Relaxed structures: C2/m CuAl(001) on Fm-3m MgO(100)

3 cells of CuAl(001) on 8 of MgO(100), with [130] along [001]; the film is strained by −0.8% and −2.9% in the plane and +1.5% along its normal. The learned potential PET-MAD placed the film on the substrate, for up to three pairs of terminations. DFT then relaxed up to 6 Å on each side of the interface, with the rest of the substrate held and the rest of the film rigid, and the same atoms of each slab alone.

The interface (45 Al, 45 Cu, 72 Mg and 72 O atoms), relaxed in r2SCAN+rVV10:
234
Lattice="5.9181 5.9181 0 -5.9181 5.9181 0 0 0 48" pbc="T T F"
O 1.477 1.479 6.699
Mg -0.003 2.959 6.715
Mg 2.956 2.959 6.715
O -1.482 4.438 6.699
O 1.477 4.438 6.699
O 4.436 4.438 6.699
Mg -2.962 5.918 6.715
Mg -0.003 5.918 6.715
Mg 2.956 5.918 6.715
Mg 5.915 5.918 6.715
O -1.482 7.397 6.699
O 1.477 7.398 6.699
O 4.436 7.397 6.699
Mg -0.003 8.877 6.715
Mg 2.956 8.877 6.715
O 1.477 10.357 6.699
Mg 1.477 1.479 8.803
O -0.003 2.958 8.822
O 2.956 2.959 8.822
Mg -1.482 4.439 8.803
Mg 1.477 4.439 8.803
Mg 4.436 4.439 8.803
O -2.962 5.918 8.822
O -0.003 5.918 8.822
O 2.956 5.918 8.822
O 5.915 5.918 8.822
Mg -1.482 7.397 8.803
Mg 1.477 7.397 8.803
Mg 4.436 7.397 8.803
O -0.003 8.877 8.822
O 2.956 8.877 8.822
Mg 1.477 10.357 8.803
O 1.478 1.479 10.915
Mg -0.002 2.959 10.898
Mg 2.957 2.959 10.898
O -1.481 4.438 10.915
O 1.478 4.438 10.915
O 4.437 4.438 10.915
Mg -2.961 5.918 10.898
Mg -0.002 5.918 10.898
Mg 2.957 5.918 10.898
Mg 5.916 5.918 10.898
O -1.481 7.397 10.915
O 1.478 7.397 10.915
O 4.437 7.397 10.915
Mg -0.002 8.877 10.898
Mg 2.957 8.877 10.898
O 1.478 10.356 10.915
O 0 0 12.998
Mg -1.48 1.48 12.998
Mg 1.48 1.48 12.998
O -2.959 2.959 12.998
O 0 2.959 12.998
O 2.959 2.959 12.998
Mg -4.439 4.439 12.998
Mg -1.48 4.439 12.998
Mg 1.479 4.439 12.998
Mg 4.439 4.439 12.998
O -2.959 5.918 12.998
O 0 5.918 12.998
O 2.959 5.918 12.998
Mg -1.48 7.398 12.998
Mg 1.479 7.398 12.998
O 0 8.877 12.998
Mg 0 0 15.09
O -1.48 1.48 15.09
O 1.48 1.48 15.09
Mg -2.959 2.959 15.09
Mg 0 2.959 15.09
Mg 2.959 2.959 15.09
O -4.439 4.439 15.09
O -1.48 4.439 15.09
O 1.479 4.439 15.09
O 4.439 4.439 15.09
Mg -2.959 5.918 15.09
Mg 0 5.918 15.09
Mg 2.959 5.918 15.09
O -1.48 7.398 15.09
O 1.479 7.398 15.09
Mg 0 8.877 15.09
O 0 0 17.183
Mg -1.48 1.48 17.183
Mg 1.48 1.48 17.183
O -2.959 2.959 17.183
O 0 2.959 17.183
O 2.959 2.959 17.183
Mg -4.439 4.439 17.183
Mg -1.48 4.439 17.183
Mg 1.479 4.439 17.183
Mg 4.439 4.439 17.183
O -2.959 5.918 17.183
O 0 5.918 17.183
O 2.959 5.918 17.183
Mg -1.48 7.398 17.183
Mg 1.479 7.398 17.183
O 0 8.877 17.183
O 1.475 1.477 19.28
Mg -2.96 2.96 19.284
Mg -0.006 2.96 19.285
Mg 2.958 2.96 19.276
O -4.434 4.436 19.287
O -1.485 4.435 19.285
O 1.475 4.442 19.28
O 4.439 4.442 19.278
Mg -2.959 5.916 19.282
Mg -0.002 5.919 19.283
Mg 2.959 5.921 19.283
Mg 5.916 5.918 19.284
O -1.478 7.395 19.277
O 1.484 7.401 19.287
O 4.433 7.402 19.285
Mg 0.002 8.878 19.284
O 2.959 2.96 21.343
O -2.956 2.96 21.45
O -0.034 2.96 21.387
Mg -4.428 4.443 21.39
Mg -1.492 4.441 21.39
Mg 1.49 4.435 21.375
Mg 4.422 4.436 21.377
O -2.957 5.897 21.389
O -0.006 5.918 21.374
O 2.961 5.941 21.392
O 5.91 5.92 21.375
Mg -4.429 7.402 21.374
Mg -1.496 7.402 21.376
Mg 1.49 7.396 21.39
Mg 4.426 7.398 21.39
O 0.022 8.878 21.375
Mg -0.004 0.006 23.432
O 1.48 1.482 23.407
O 1.481 4.438 23.411
Mg -0.004 5.915 23.432
O -1.486 7.408 23.433
Mg -0.029 8.878 23.436
O -1.485 10.347 23.439
Mg 0.034 2.96 23.471
Mg 2.946 2.958 23.517
O -4.448 4.453 23.545
O 1.47 7.388 23.547
Mg -2.962 2.962 23.614
O -1.477 4.458 23.608
Mg 2.953 5.863 23.563
Mg -2.964 5.976 23.56
O 4.441 7.382 23.61
Cu 0.967 7.131 25.641
Cu 0.977 10.671 25.644
Cu -0.912 1.215 25.734
Cu -0.917 4.742 25.735
Cu -0.873 8.915 25.947
Cu 0.88 2.988 25.978
Al -4.792 6.809 27.044
Al -2.905 4.912 27.085
Al 1.115 5.081 27.054
Al 3.009 6.974 27.081
Al -2.905 8.909 27.085
Al 4.937 5.04 27.346
Al -0.987 6.857 27.333
Al 1.06 8.901 27.272
Al -0.982 2.979 27.529
Cu 1.218 2.987 28.777
Cu -4.716 4.962 28.832
Cu 2.863 4.98 28.754
Cu -3.053 6.915 28.751
Cu 1.2 6.928 28.832
Cu 2.856 8.905 28.831
Al 0.526 1.018 30.093
Cu -0.922 2.986 30.142
Al -2.388 4.965 30.096
Al 0.525 4.952 30.095
Cu -0.94 6.927 30.124
Al 3.53 6.931 30.097
Al -2.407 8.907 30.058
Al 0.493 8.903 30.141
Cu -0.939 10.884 30.123
Cu 2.802 4.966 31.411
Cu -3.116 6.939 31.411
Cu 2.802 8.912 31.411
Cu 1.188 2.98 31.496
Cu -4.73 4.952 31.496
Cu 1.188 6.925 31.496
Al -0.891 3.001 32.731
Al -0.891 6.947 32.731
Al -0.891 10.892 32.731
Al -2.873 4.961 32.969
Al 3.045 6.934 32.969
Al -2.873 8.907 32.969
Al 1.067 4.947 33.203
Al -4.851 6.92 33.203
Al 1.067 8.892 33.203
Cu -1.011 1.023 34.439
Cu -1.011 4.968 34.439
Cu -1.011 8.914 34.439
Cu -2.624 2.982 34.523
Cu 3.294 4.955 34.523
Cu -2.624 6.928 34.523
Al -0.33 2.987 35.794
Al 2.553 2.989 35.835
Al -3.365 4.961 35.835
Cu 1.113 4.959 35.815
Cu -4.805 6.932 35.815
Al -0.33 6.933 35.794
Al 2.553 6.934 35.835
Cu 1.113 8.905 35.815
Al -0.33 10.878 35.794
Cu -1.07 4.96 37.103
Cu 4.848 6.933 37.103
Cu -1.07 8.905 37.103
Cu -2.669 2.988 37.156
Cu 3.249 4.961 37.156
Cu -2.669 6.934 37.156
Al 1.157 4.959 38.372
Al -4.761 6.932 38.372
Al 1.157 8.904 38.372
Al -0.808 2.986 38.631
Al -0.808 6.932 38.631
Al -0.808 10.877 38.631
Al -2.793 4.96 38.881
Al 3.125 6.933 38.881
Al -2.793 8.905 38.881
Cu -0.523 1.014 40.221
Cu 1.029 2.986 40.152
Cu -4.89 4.959 40.152
Cu -0.524 4.96 40.221
Cu 1.029 6.932 40.152
Cu -0.524 8.905 40.221
Al 1.81 4.96 41.301
Al -4.108 6.933 41.301
Al 1.81 8.906 41.301
Al -1.29 2.988 41.422
Cu -2.709 4.962 41.4
Al 4.628 4.961 41.422
Al -1.29 6.933 41.422
Cu 3.209 6.935 41.4
Cu -2.709 8.907 41.4

The strained slab of C2/m CuAl(001) alone (45 Al and 45 Cu atoms), relaxed in r2SCAN+rVV10:
90
Lattice="5.9181 5.9181 0 -5.9181 5.9181 0 0 0 28.8" pbc="T T F"
Cu -0.842 1.026 6.642
Cu 0.758 2.998 6.554
Cu -0.842 4.971 6.642
Cu 0.758 6.944 6.554
Cu -0.842 8.916 6.642
Cu 0.758 10.889 6.554
Al 2.968 2.998 7.762
Al -2.951 4.971 7.762
Al 2.968 6.944 7.762
Al 1.139 4.971 7.877
Al -4.779 6.944 7.877
Al 1.139 8.916 7.877
Al -1.034 2.998 8.2
Al 4.884 4.971 8.2
Al -1.034 6.944 8.2
Cu 2.838 4.972 9.538
Cu -3.08 6.944 9.538
Cu 2.838 8.917 9.538
Cu 1.193 2.998 9.557
Cu -4.725 4.97 9.557
Cu 1.193 6.943 9.557
Al -2.406 4.973 10.821
Al 3.512 6.946 10.821
Al -2.406 8.919 10.821
Al 0.502 1.024 10.858
Cu -0.949 2.998 10.881
Al 0.502 4.969 10.858
Cu 4.969 4.971 10.881
Cu -0.949 6.944 10.881
Al 0.502 8.914 10.858
Cu 1.173 2.991 12.24
Cu -4.745 4.964 12.24
Cu 2.787 4.978 12.155
Cu 1.173 6.936 12.24
Cu -3.131 6.95 12.155
Cu 2.787 8.923 12.155
Al -0.906 3.013 13.475
Al -0.906 6.958 13.475
Al -0.906 10.903 13.475
Al -2.888 4.973 13.712
Al 3.03 6.945 13.712
Al -2.888 8.918 13.712
Al 1.052 4.958 13.947
Al -4.866 6.931 13.947
Al 1.052 8.904 13.947
Cu -1.026 1.034 15.183
Cu -1.026 4.979 15.183
Cu -1.026 8.925 15.183
Cu -2.639 2.993 15.266
Cu 3.279 4.966 15.266
Cu -2.64 6.939 15.266
Al -0.345 2.999 16.538
Al -0.344 6.944 16.538
Al -0.345 10.89 16.538
Al 2.538 3 16.578
Al -3.38 4.973 16.578
Cu 1.098 4.971 16.559
Cu -4.82 6.943 16.559
Al 2.538 6.945 16.578
Cu 1.098 8.916 16.559
Cu -1.085 4.971 17.846
Cu 4.833 6.944 17.846
Cu -1.085 8.917 17.846
Cu -2.684 3 17.899
Cu 3.234 4.972 17.899
Cu -2.684 6.945 17.899
Al 1.142 4.97 19.116
Al -4.776 6.943 19.116
Al 1.142 8.916 19.116
Al -0.823 2.998 19.375
Al -0.823 6.943 19.375
Al -0.823 10.889 19.375
Al -2.808 4.971 19.625
Al 3.11 6.944 19.625
Al -2.808 8.917 19.625
Cu 1.014 2.998 20.896
Cu -4.905 4.97 20.896
Cu 1.014 6.943 20.896
Cu -0.538 1.026 20.965
Cu -0.539 4.971 20.965
Cu -0.539 8.916 20.965
Al 1.795 4.971 22.045
Al -4.123 6.944 22.045
Al 1.795 8.917 22.045
Cu -2.724 4.973 22.143
Cu 3.194 6.946 22.143
Cu -2.724 8.919 22.143
Al -1.305 2.999 22.166
Al 4.613 4.972 22.166
Al -1.305 6.945 22.166

The interface (45 Al, 45 Cu, 72 Mg and 72 O atoms), relaxed in r2SCAN+rVV10:
234
Lattice="5.9181 5.9181 0 -5.9181 5.9181 0 0 0 48" pbc="T T F"
O 1.477 1.479 6.61
Mg -0.003 2.959 6.626
Mg 2.956 2.959 6.626
O -1.482 4.438 6.61
O 1.477 4.438 6.61
O 4.436 4.438 6.61
Mg -2.962 5.918 6.626
Mg -0.003 5.918 6.626
Mg 2.956 5.918 6.626
Mg 5.915 5.918 6.626
O -1.482 7.397 6.61
O 1.477 7.398 6.61
O 4.436 7.397 6.61
Mg -0.003 8.877 6.626
Mg 2.956 8.877 6.626
O 1.477 10.357 6.61
Mg 1.477 1.479 8.714
O -0.003 2.958 8.733
O 2.956 2.959 8.733
Mg -1.482 4.439 8.714
Mg 1.477 4.439 8.714
Mg 4.436 4.439 8.714
O -2.962 5.918 8.733
O -0.003 5.918 8.733
O 2.956 5.918 8.733
O 5.915 5.918 8.733
Mg -1.482 7.397 8.714
Mg 1.477 7.397 8.714
Mg 4.436 7.397 8.714
O -0.003 8.877 8.733
O 2.956 8.877 8.733
Mg 1.477 10.357 8.714
O 1.478 1.479 10.826
Mg -0.002 2.959 10.809
Mg 2.957 2.959 10.809
O -1.481 4.438 10.826
O 1.478 4.438 10.826
O 4.437 4.438 10.826
Mg -2.961 5.918 10.809
Mg -0.002 5.918 10.809
Mg 2.957 5.918 10.809
Mg 5.916 5.918 10.809
O -1.481 7.397 10.826
O 1.478 7.397 10.826
O 4.437 7.397 10.826
Mg -0.002 8.877 10.809
Mg 2.957 8.877 10.809
O 1.478 10.356 10.826
O 0 0 12.909
Mg -1.48 1.48 12.909
Mg 1.48 1.48 12.909
O -2.959 2.959 12.909
O 0 2.959 12.909
O 2.959 2.959 12.909
Mg -4.439 4.439 12.909
Mg -1.48 4.439 12.909
Mg 1.479 4.439 12.909
Mg 4.439 4.439 12.909
O -2.959 5.918 12.909
O 0 5.918 12.909
O 2.959 5.918 12.909
Mg -1.48 7.398 12.909
Mg 1.479 7.398 12.909
O 0 8.877 12.909
Mg 0 0 15.001
O -1.48 1.48 15.001
O 1.48 1.48 15.001
Mg -2.959 2.959 15.001
Mg 0 2.959 15.001
Mg 2.959 2.959 15.001
O -4.439 4.439 15.001
O -1.48 4.439 15.001
O 1.479 4.439 15.001
O 4.439 4.439 15.001
Mg -2.959 5.918 15.001
Mg 0 5.918 15.001
Mg 2.959 5.918 15.001
O -1.48 7.398 15.001
O 1.479 7.398 15.001
Mg 0 8.877 15.001
O 0 0 17.094
Mg -1.48 1.48 17.094
Mg 1.48 1.48 17.094
O -2.959 2.959 17.094
O 0 2.959 17.094
O 2.959 2.959 17.094
Mg -4.439 4.439 17.094
Mg -1.48 4.439 17.094
Mg 1.479 4.439 17.094
Mg 4.439 4.439 17.094
O -2.959 5.918 17.094
O 0 5.918 17.094
O 2.959 5.918 17.094
Mg -1.48 7.398 17.094
Mg 1.479 7.398 17.094
O 0 8.877 17.094
Mg 0 0.001 19.192
O -1.467 1.473 19.203
O 1.469 1.473 19.2
Mg -2.958 2.959 19.193
Mg 0.002 2.954 19.195
Mg 2.96 2.961 19.193
O -1.484 4.435 19.184
O 1.487 4.435 19.185
Mg -2.97 5.919 19.192
Mg 0.003 5.919 19.178
Mg 2.972 5.919 19.196
O -1.484 7.403 19.184
O 1.487 7.403 19.185
Mg 0.002 8.884 19.195
O -1.467 10.365 19.203
O 1.469 10.365 19.2
O 0.005 5.92 21.217
Mg -1.472 1.48 21.315
Mg 1.476 1.48 21.307
O 0.005 2.917 21.308
O -2.959 2.961 21.28
O 2.96 2.96 21.28
Mg -1.479 4.452 21.262
Mg 1.486 4.452 21.27
O -3.019 5.92 21.293
O 3.02 5.92 21.301
Mg -1.478 7.388 21.262
Mg 1.485 7.387 21.27
O 0.005 8.923 21.309
Mg -1.472 10.359 21.316
Mg 1.475 10.359 21.307
O -5.914 5.92 21.448
O -1.499 4.457 23.244
O -1.499 7.382 23.246
O 1.506 4.456 23.265
O 1.506 7.384 23.266
Mg -2.956 2.967 23.368
Mg 0.004 3.108 23.427
Mg -2.878 5.92 23.433
Mg 0.005 5.919 23.384
Mg 0.005 8.732 23.431
Mg -2.956 8.873 23.369
Mg 2.882 5.92 23.454
O -1.523 1.528 23.621
O -4.385 4.402 23.647
O 4.395 4.396 23.622
Mg -5.911 5.922 23.624
O -4.386 7.44 23.645
Al -1.391 1.852 25.621
Al -1.394 10.002 25.618
Al 1.43 1.832 25.673
Al 1.432 10.02 25.671
Cu 0.02 3.826 26.017
Cu 0.018 8.033 26.025
Al -1.317 5.929 26.129
Al 1.28 5.93 26.311
Cu 5.903 5.924 26.302
Cu -2.194 3.887 26.931
Cu -2.199 7.97 26.925
Cu 3.663 5.928 26.987
Cu 2.206 3.886 27.09
Cu -3.677 5.927 27.122
Cu 2.208 7.973 27.086
Al -1.736 1.947 28.531
Al 0.127 4.035 28.455
Al 0.133 7.819 28.46
Al -1.728 9.909 28.524
Al -5.626 5.931 28.654
Al -1.951 5.93 28.764
Al -3.78 3.863 28.917
Al -3.779 7.998 28.919
Al 2.177 5.923 29.012
Cu 0.029 1.998 30.177
Cu 0.022 5.928 30.169
Cu 0.029 9.86 30.177
Cu -1.597 3.942 30.253
Cu 4.326 5.929 30.265
Cu -1.597 7.917 30.253
Al 0.707 3.955 31.54
Al -5.211 5.928 31.54
Al 0.707 7.901 31.54
Cu -3.768 3.955 31.561
Al 3.589 3.957 31.581
Al -2.329 5.929 31.581
Cu 2.15 5.927 31.561
Cu -3.768 7.9 31.561
Al 3.589 7.902 31.581
Cu -0.032 1.989 32.851
Cu -1.646 3.948 32.936
Cu -0.032 5.934 32.851
Cu 4.272 5.92 32.936
Cu -1.646 7.893 32.936
Cu -0.032 9.88 32.851
Al -3.725 3.969 34.171
Al 2.193 5.942 34.171
Al -3.725 7.915 34.171
Al 0.211 3.957 34.409
Al -5.707 5.929 34.409
Al 0.211 7.902 34.409
Al -1.767 1.97 34.643
Al -1.767 5.915 34.643
Al -1.767 9.86 34.643
Cu 2.073 3.963 35.879
Cu -3.846 5.936 35.879
Cu 2.073 7.909 35.879
Cu 0.459 1.977 35.962
Cu 0.459 5.923 35.962
Cu 0.459 9.868 35.962
Cu -1.719 1.983 37.233
Al -3.148 3.958 37.221
Cu -1.719 5.928 37.233
Al 2.77 5.931 37.221
Al -3.148 7.904 37.221
Cu -1.719 9.874 37.233
Al -0.285 3.955 37.273
Al 5.633 5.928 37.273
Al -0.285 7.901 37.273
Cu 0.43 1.984 38.544
Cu 2.041 3.956 38.519
Cu -3.877 5.929 38.519
Cu 0.43 5.929 38.544
Cu 2.041 7.902 38.519
Cu 0.43 9.875 38.544
Al -1.633 1.983 39.847
Al -1.633 5.929 39.847
Al -1.633 9.874 39.847
Al -3.776 3.957 40.171
Al 2.142 5.929 40.171
Al -3.776 7.902 40.171
Al 0.281 3.956 40.289
Al -5.637 5.929 40.289
Al 0.281 7.901 40.289
Cu -1.803 3.956 41.416
Cu 4.115 5.929 41.416
Cu -1.803 7.902 41.416
Cu 2.49 3.955 41.489
Cu -3.428 5.928 41.489
Cu 2.49 7.901 41.489

The strained slab of C2/m CuAl(001) alone (45 Al and 45 Cu atoms), relaxed in r2SCAN+rVV10:
90
Lattice="5.9181 5.9181 0 -5.9181 5.9181 0 0 0 28.8" pbc="T T F"
Al -1.343 1.99 6.575
Cu 0.076 3.962 6.61
Cu -5.842 5.935 6.61
Al -1.342 5.935 6.575
Cu 0.077 7.908 6.61
Al -1.342 9.88 6.576
Al 1.476 1.99 6.712
Al 1.476 5.935 6.712
Al 1.476 9.881 6.712
Cu -2.093 3.962 7.758
Cu 2.252 3.962 7.846
Cu -3.667 5.935 7.846
Cu 3.825 5.935 7.757
Cu -2.093 7.908 7.758
Cu 2.252 7.908 7.846
Al 0.164 3.962 9.118
Al -5.755 5.935 9.118
Al 0.163 7.907 9.118
Al -1.811 1.99 9.364
Al -1.811 5.935 9.364
Al -1.811 9.881 9.364
Al -3.778 3.962 9.642
Al 2.14 5.935 9.642
Al -3.778 7.908 9.642
Cu 0.049 1.989 10.874
Cu -1.569 3.963 10.935
Cu 0.049 5.935 10.874
Cu 4.349 5.935 10.935
Cu -1.569 7.908 10.935
Cu 0.049 9.88 10.874
Cu -3.749 3.961 12.246
Al 0.727 3.962 12.225
Al -5.191 5.934 12.225
Cu 2.169 5.933 12.246
Cu -3.749 7.906 12.246
Al 0.727 7.907 12.225
Al 3.609 3.963 12.265
Al -2.309 5.936 12.265
Al 3.609 7.908 12.265
Cu -0.013 1.995 13.535
Cu -0.013 5.941 13.535
Cu -0.013 9.886 13.535
Cu -1.626 3.954 13.62
Cu 4.292 5.927 13.62
Cu -1.626 7.899 13.62
Al -3.706 3.975 14.856
Al 2.212 5.948 14.856
Al -3.706 7.921 14.856
Al 0.231 3.963 15.093
Al -5.687 5.936 15.093
Al 0.231 7.908 15.093
Al -1.747 1.976 15.328
Al -1.747 5.921 15.328
Al -1.747 9.867 15.328
Cu 0.479 1.984 16.647
Cu 2.092 3.969 16.564
Cu -3.826 5.942 16.564
Cu 0.479 5.929 16.647
Cu 2.092 7.915 16.564
Cu 0.479 9.874 16.647
Cu -1.699 1.989 17.917
Al -3.129 3.965 17.905
Cu -1.699 5.935 17.917
Al 2.789 5.937 17.905
Al -3.129 7.91 17.905
Cu -1.699 9.88 17.917
Al -0.266 3.961 17.958
Al 5.652 5.934 17.958
Al -0.266 7.907 17.958
Cu 0.449 1.99 19.229
Cu 2.06 3.962 19.204
Cu -3.858 5.935 19.204
Cu 0.449 5.936 19.229
Cu 2.06 7.908 19.204
Cu 0.449 9.881 19.229
Al -1.613 1.989 20.532
Al -1.613 5.935 20.532
Al -1.613 9.88 20.532
Al -3.756 3.963 20.856
Al 2.162 5.935 20.856
Al -3.756 7.908 20.856
Al 0.301 3.962 20.974
Al -5.617 5.935 20.974
Al 0.301 7.907 20.974
Cu -1.783 3.962 22.101
Cu 4.135 5.935 22.101
Cu -1.783 7.908 22.101
Cu 2.51 3.961 22.173
Cu -3.408 5.934 22.173
Cu 2.51 7.907 22.173

The interface (45 Al, 45 Cu, 72 Mg and 72 O atoms), relaxed in r2SCAN+rVV10:
234
Lattice="5.9181 5.9181 0 -5.9181 5.9181 0 0 0 48" pbc="T T F"
O 1.477 1.479 6.653
Mg -0.003 2.959 6.669
Mg 2.956 2.959 6.669
O -1.482 4.438 6.653
O 1.477 4.438 6.653
O 4.436 4.438 6.653
Mg -2.962 5.918 6.669
Mg -0.003 5.918 6.669
Mg 2.956 5.918 6.669
Mg 5.915 5.918 6.669
O -1.482 7.397 6.653
O 1.477 7.398 6.653
O 4.436 7.397 6.653
Mg -0.003 8.877 6.669
Mg 2.956 8.877 6.669
O 1.477 10.357 6.653
Mg 1.477 1.479 8.757
O -0.003 2.958 8.776
O 2.956 2.959 8.776
Mg -1.482 4.439 8.757
Mg 1.477 4.439 8.757
Mg 4.436 4.439 8.757
O -2.962 5.918 8.776
O -0.003 5.918 8.776
O 2.956 5.918 8.776
O 5.915 5.918 8.776
Mg -1.482 7.397 8.757
Mg 1.477 7.397 8.757
Mg 4.436 7.397 8.757
O -0.003 8.877 8.776
O 2.956 8.877 8.776
Mg 1.477 10.357 8.757
O 1.478 1.479 10.869
Mg -0.002 2.959 10.851
Mg 2.957 2.959 10.851
O -1.481 4.438 10.869
O 1.478 4.438 10.869
O 4.437 4.438 10.869
Mg -2.961 5.918 10.851
Mg -0.002 5.918 10.851
Mg 2.957 5.918 10.851
Mg 5.916 5.918 10.851
O -1.481 7.397 10.869
O 1.478 7.397 10.869
O 4.437 7.397 10.869
Mg -0.002 8.877 10.851
Mg 2.957 8.877 10.851
O 1.478 10.356 10.869
O 0 0 12.952
Mg -1.48 1.48 12.952
Mg 1.48 1.48 12.952
O -2.959 2.959 12.952
O 0 2.959 12.952
O 2.959 2.959 12.952
Mg -4.439 4.439 12.952
Mg -1.48 4.439 12.952
Mg 1.479 4.439 12.952
Mg 4.439 4.439 12.952
O -2.959 5.918 12.952
O 0 5.918 12.952
O 2.959 5.918 12.952
Mg -1.48 7.398 12.952
Mg 1.479 7.398 12.952
O 0 8.877 12.952
Mg 0 0 15.044
O -1.48 1.48 15.044
O 1.48 1.48 15.044
Mg -2.959 2.959 15.044
Mg 0 2.959 15.044
Mg 2.959 2.959 15.044
O -4.439 4.439 15.044
O -1.48 4.439 15.044
O 1.479 4.439 15.044
O 4.439 4.439 15.044
Mg -2.959 5.918 15.044
Mg 0 5.918 15.044
Mg 2.959 5.918 15.044
O -1.48 7.398 15.044
O 1.479 7.398 15.044
Mg 0 8.877 15.044
O 0 0 17.136
Mg -1.48 1.48 17.136
Mg 1.48 1.48 17.136
O -2.959 2.959 17.136
O 0 2.959 17.136
O 2.959 2.959 17.136
Mg -4.439 4.439 17.136
Mg -1.48 4.439 17.136
Mg 1.479 4.439 17.136
Mg 4.439 4.439 17.136
O -2.959 5.918 17.136
O 0 5.918 17.136
O 2.959 5.918 17.136
Mg -1.48 7.398 17.136
Mg 1.479 7.398 17.136
O 0 8.877 17.136
Mg -0.002 0.003 19.235
O -1.476 1.484 19.239
O 1.473 1.484 19.239
Mg -2.956 2.959 19.237
Mg -0.002 2.959 19.235
Mg 2.954 2.959 19.237
O -4.437 4.441 19.231
O -1.476 4.435 19.239
O 1.473 4.435 19.239
O 4.434 4.441 19.23
Mg -2.96 5.918 19.235
Mg -0.002 5.916 19.235
Mg 2.958 5.918 19.235
O -1.484 7.395 19.23
O 1.481 7.396 19.231
Mg -0.002 8.877 19.227
O -0.004 0.023 21.34
Mg -1.473 1.48 21.343
Mg 1.466 1.48 21.343
O -2.932 2.96 21.34
O 2.929 2.959 21.336
Mg -1.473 4.439 21.343
Mg 1.466 4.439 21.344
O -2.961 5.918 21.326
O -0.004 5.896 21.338
O 2.958 5.919 21.326
Mg -1.472 7.402 21.326
Mg 1.467 7.402 21.326
O -0.003 8.878 21.29
Mg -1.472 10.353 21.326
Mg 1.467 10.353 21.326
O -0.005 2.959 21.402
Mg -2.966 5.92 23.381
Mg 2.952 5.917 23.382
O -1.473 7.408 23.375
O 1.465 7.406 23.369
Mg -2.939 8.879 23.425
Mg -0.001 8.877 23.437
Mg 2.922 8.878 23.434
O -1.473 10.347 23.377
O 1.465 10.349 23.37
O -1.487 4.461 23.548
O 1.478 4.458 23.529
Mg 0 5.967 23.493
O -4.439 7.38 23.536
Mg 0 11.788 23.495
Mg 0.001 2.961 23.562
O 4.431 7.378 23.55
Cu -2.101 4.864 25.696
Cu 2.184 4.872 25.734
Cu -3.737 6.997 25.72
Cu 3.816 7.001 25.692
Cu -2.202 8.895 25.983
Cu 2.284 8.893 26.027
Al 4.486 4.997 26.95
Al -1.436 6.872 26.947
Al -4.402 4.998 26.98
Al 1.513 6.873 26.981
Cu 0.037 0.989 27.124
Al -1.351 2.973 27.054
Al 1.462 2.973 27.095
Cu 0.036 4.961 27.122
Cu 0.031 8.893 27.135
Cu -2.134 4.936 28.374
Cu 2.168 4.944 28.449
Cu -3.749 6.925 28.449
Cu 3.783 6.931 28.373
Cu -2.09 8.893 28.455
Cu 2.134 8.894 28.497
Al 0.092 1.02 29.676
Al 0.092 4.934 29.676
Al 0.097 8.896 29.718
Al -1.887 2.974 29.914
Al 4.056 4.965 29.888
Al -1.862 6.902 29.887
Al 2.043 2.975 30.164
Al -3.879 4.96 30.152
Al 2.039 6.91 30.151
Cu -0.034 2.983 31.407
Cu -0.034 6.929 31.407
Cu -0.034 10.874 31.407
Cu -1.647 4.943 31.491
Cu 4.271 6.916 31.491
Cu -1.647 8.888 31.491
Al 0.648 1.003 32.762
Al -2.388 2.977 32.803
Cu 2.091 2.975 32.783
Cu -3.827 4.947 32.783
Al 0.648 4.948 32.762
Al 3.53 4.949 32.803
Al -2.388 6.922 32.803
Cu 2.091 6.92 32.783
Al 0.648 8.894 32.762
Cu -0.091 2.982 34.073
Cu -0.091 6.927 34.073
Cu -0.091 10.873 34.073
Cu -1.705 4.941 34.158
Cu 4.213 6.913 34.158
Cu -1.705 8.886 34.158
Al 2.134 2.99 35.394
Al -3.784 4.962 35.394
Al 2.134 6.935 35.394
Al 0.152 1.004 35.631
Al 0.152 4.949 35.631
Al 0.152 8.895 35.631
Al -1.826 2.962 35.865
Al 4.092 4.935 35.865
Al -1.826 6.908 35.865
Cu 0.409 2.977 37.146
Cu 2.012 4.952 37.097
Cu -3.906 6.925 37.097
Cu 0.409 6.922 37.146
Cu 2.012 8.898 37.097
Cu 0.409 10.867 37.146
Cu -1.763 2.977 38.412
Cu 4.155 4.949 38.412
Cu -1.763 6.922 38.412
Al -0.323 1.005 38.49
Al 2.71 2.979 38.46
Al -3.209 4.951 38.46
Al -0.323 4.95 38.49
Al 2.71 6.924 38.46
Al -0.323 8.896 38.49
Cu 0.384 2.977 39.812
Cu 1.981 4.95 39.764
Cu -3.937 6.923 39.764
Cu 0.384 6.923 39.812
Cu 1.981 8.896 39.764
Cu 0.384 10.868 39.812
Al -1.785 2.975 40.985
Al 4.133 4.948 40.985
Al -1.785 6.921 40.985
Al 0.13 1.004 41.447
Al 2.256 2.977 41.444
Al -3.662 4.95 41.444
Al 0.13 4.949 41.447
Al 2.256 6.923 41.444
Al 0.13 8.895 41.447
